Relaxed structures: YTi2S4I

Films of YTi2S4I with (101) faces were cut to different thicknesses. Each has the bulk's composition, and bare surfaces. Indices refer to the conventional cell of the ordered crystal (P4/mmm). The in-plane lattice was held at the bulk's, and all atoms relaxed.

The (101) surface of YTi2S4I (P4/mmm), 4.1 Å film, relaxed in PBEsol (GPAW):
8
Lattice="10.1847 0 0 0 4.6571 0 0 0 15.6336" pbc="T T F"
S 5.313 2.329 6.54
S 1.859 0 6.616
Ti 5.378 0 7.221
I 8.056 0 7.817
Y 2.963 2.329 7.817
Ti 0.549 0 8.413
S 4.068 0 9.018
S 0.613 2.329 9.093

The (101) surface of YTi2S4I (P4/mmm), 8.3 Å film, relaxed in PBEsol (GPAW):
16
Lattice="10.1847 0 0 0 4.6571 0 0 0 19.7735" pbc="T T F"
I 8.491 0 6.724
S 5.237 2.329 6.771
S 2.56 0 7.118
Ti 4.89 0 7.171
Ti 0.408 0 8.362
S 0.588 2.329 8.445
Y 3.276 2.329 8.629
S 4.742 0 9.438
S 9.241 0 10.335
Y 0.522 2.329 11.145
S 3.21 2.329 11.329
Ti 3.39 0 11.412
Ti 9.093 0 12.602
S 1.238 0 12.656
I 5.491 0 13.049
S 8.745 2.329 13.002

The (101) surface of YTi2S4I (P4/mmm), 12.4 Å film, relaxed in PBEsol (GPAW):
24
Lattice="10.1847 0 0 0 4.6571 0 0 0 23.9134" pbc="T T F"
S 5.053 2.329 6.239
Ti 5.433 0 6.845
S 1.954 0 7.04
I 8.069 0 7.224
Y 3.027 2.329 8.134
Ti 0.474 0 8.803
S 4.598 0 8.856
S 0.405 2.329 8.977
S 3.353 2.329 10.837
Ti 3.42 0 10.938
S 9.675 0 11.014
I 5.927 0 11.957
Y 0.835 2.329 11.957
S 2.179 0 12.899
Ti 8.433 0 12.975
S 8.501 2.329 13.076
S 1.264 2.329 14.936
Ti 1.195 0 15.11
S 7.255 0 15.057
Y 8.827 2.329 15.779
I 3.784 0 16.689
S 9.9 0 16.873
Ti 6.421 0 17.069
S 6.8 2.329 17.674
